Relaxed point defects in ScTi3N4 (Cmmm)

Each is one defect in a periodic cell, named by the atoms that it adds and removes. Nearby atoms may have rearranged, and its site needn't be the most stable one. Unless it was free, the lattice is the bulk crystal's, which may come from another functional.

One interstitial H atom (HN8Sc2Ti6), relaxed in r2SCAN with the lattice free:
17
Lattice="3.0437 4.3127 -3.0649 3.0437 -4.3127 -3.0649 -6.0874 0 0" pbc="T T T"
Sc 0.003 -0.001 -6.124
Ti 3.047 -0.007 -6.111
Ti -1.452 -2.141 -4.591
Ti 1.459 -2.141 -4.591
H 0.003 -1.185 -4.591
N 1.627 0.043 -4.591
N 4.468 0.043 -4.591
Ti 1.558 2.13 -4.591
Ti 4.536 2.13 -4.591
N 3.047 2.061 -3.172
N -3.04 -2.125 -3.067
Sc 0.003 -0.001 -3.058
Ti 3.047 -0.007 -3.07
N 0.003 2.188 -3.049
N 0.003 -2.252 -2.945
N -4.504 -0.009 -1.526
N -1.576 -0.009 -1.526
